Relaxed crystal structures

BaHfP2 (I-42d), relaxed in r2SCAN:
{"group": "I-42d", "cell": {"a": 7.31, "c": 9.008}, "sites": [["Hf", "4a", 0, 0, 0], ["Ba", "4b", 0, 0, 0.5], ["P", "8d", 0.1731, 0.25, 0.125]]}

B4AsP3 (Pmn21), relaxed in r2SCAN:
{"group": "Pmn2_1", "cell": {"a": 6.464, "b": 5.598, "c": 5.363}, "sites": [["As", "2a", 0, 0.8342, 0.5], ["P", "2a", 0, 0.1709, -0.0014], ["P", "4b", 0.2505, 0.3348, 0.4991], ["B", "2a", 0, 0.8369, 0.8873], ["B", "2a", 0, 0.1802, 0.3681], ["B", "4b", 0.2413, 0.3387, 0.8688]]}

B2AsP (P3m1), relaxed in r2SCAN:
{"group": "P3m1", "cell": {"a": 3.278, "c": 5.439}, "sites": [["B", "1b", "1/3", "2/3", 0], ["As", "1b", "1/3", "2/3", 0.3847], ["B", "1c", "2/3", "1/3", 0.5199], ["P", "1c", "2/3", "1/3", 0.8824]]}
